Relaxed structures from a DFT study of these cases:
- Ga in place of one Co atom 0.7 Å below the Si-terminated CoSi2(111) surface
- Ga in place of one Co atom 3.8 Å below the Si-terminated CoSi2(111) surface

They can include metastable forms, forms that only their symmetry keeps from distorting, and reference structures, such as a clean host or a free molecule. Many lattices were held, and may come from another functional. Learned potentials proposed many of the starting structures, and made any amorphous part.

A slab (15 Co, 1 Ga and 32 Si atoms), relaxed in rev-vdW-DF2 with the first 12 atoms held:
48
Lattice="7.5604 0 0 -3.7802 6.5475 0 0 0 24.3" pbc="T T F"
Si 0 2.183 5.5
Si 3.78 2.183 5.5
Si -1.89 5.456 5.5
Si 1.89 5.456 5.5
Co 1.89 1.091 6.272
Co 5.67 1.091 6.272
Co 0 4.365 6.272
Co 3.78 4.365 6.272
Si 0 0 7.043
Si 3.78 0 7.043
Si -1.89 3.274 7.043
Si 1.89 3.274 7.043
Si 5.67 1.091 8.549
Si 1.89 1.095 8.56
Si 0.003 4.363 8.56
Si 3.777 4.363 8.56
Co -0.001 0 9.359
Co 3.781 0.001 9.359
Co -1.89 3.273 9.359
Co 1.89 3.274 9.411
Si -1.89 5.457 10.138
Si -0.009 2.178 10.176
Si 3.788 2.178 10.176
Si 1.89 5.467 10.176
Si 3.782 0.001 11.654
Si 7.559 0.001 11.655
Si 1.889 3.274 11.723
Si 5.67 3.272 11.655
Co -0.024 2.169 12.508
Co 3.803 2.169 12.508
Co -1.89 5.457 12.457
Co 1.89 5.484 12.508
Si 1.89 1.1 13.222
Si 5.67 1.092 13.238
Si 0.007 4.361 13.222
Si 3.772 4.361 13.222
Si -1.89 5.457 14.702
Si -0.006 2.18 14.798
Si 3.787 2.179 14.799
Si 1.89 5.464 14.798
Co 1.89 1.092 15.548
Co 0 4.366 15.548
Co 3.78 4.365 15.548
Si 1.89 3.274 16.129
Si -1.89 3.492 16.345
Si -3.592 6.439 16.345
Si -0.189 6.439 16.345
Ga 5.67 1.091 16.621

A slab (15 Co, 1 Ga and 32 Si atoms), relaxed in rev-vdW-DF2 with the first 12 atoms held:
48
Lattice="7.5604 0 0 -3.7802 6.5475 0 0 0 24.3" pbc="T T F"
Si 0 2.183 5.5
Si 3.78 2.183 5.5
Si -1.89 5.456 5.5
Si 1.89 5.456 5.5
Co 1.89 1.091 6.272
Co 5.67 1.091 6.272
Co 0 4.365 6.272
Co 3.78 4.365 6.272
Si 0 0 7.043
Si 3.78 0 7.043
Si -1.89 3.274 7.043
Si 1.89 3.274 7.043
Si 5.67 1.097 8.55
Si -0.005 4.362 8.55
Si 3.786 4.362 8.55
Si 1.89 1.091 8.56
Co -1.89 3.274 9.375
Co 1.89 3.277 9.382
Co 0.003 6.546 9.382
Co 3.777 6.546 9.382
Si 1.89 5.456 10.054
Si -0.013 2.19 10.154
Si 3.793 2.19 10.154
Si -1.89 5.442 10.154
Si 0.125 0.072 11.652
Si 3.657 0.072 11.652
Si 1.89 3.13 11.652
Si -1.89 3.273 11.67
Co 0 2.183 12.508
Co 3.781 2.183 12.508
Co -1.889 5.455 12.508
Ga 1.891 5.456 12.569
Si 1.891 1.091 13.36
Si 5.671 1.26 13.398
Si -0.145 4.281 13.397
Si 3.927 4.281 13.398
Si 0.018 2.173 14.889
Si 3.765 2.173 14.889
Si -1.889 5.476 14.888
Si 1.892 5.457 15.111
Co 1.891 1.091 15.655
Co 5.672 1.104 15.657
Co -0.009 4.359 15.657
Co 3.792 4.359 15.657
Si 0.019 0.01 16.377
Si 3.764 0.01 16.377
Si -1.888 3.274 16.365
Si 1.891 3.253 16.377
